Relaxed crystal structures

Ta2VO6 (P42/mnm), relaxed in r2SCANh:
{"group": "P4_2/mnm", "cell": {"a": 4.765, "c": 9.122}, "sites": [["V", "2a", 0, 0, 0], ["Ta", "4e", 0, 0, 0.3305], ["O", "4f", 0.313, 0.313, 0], ["O", "8j", 0.2952, 0.2952, 0.3235]]}

La2GaAlO6 (C2/m), relaxed in r2SCAN+U:
{"group": "C2/m", "cell": {"a": 9.402, "b": 5.424, "c": 5.46, "beta": 125.45}, "sites": [["La", "4i", 0.2501, 0, 0.753], ["Al", "2a", 0, 0, 0], ["Ga", "2d", 0, 0.5, 0.5], ["O", "4i", 0.2454, 0, 0.3032], ["O", "8j", 0.0304, 0.2458, 0.7853]]}
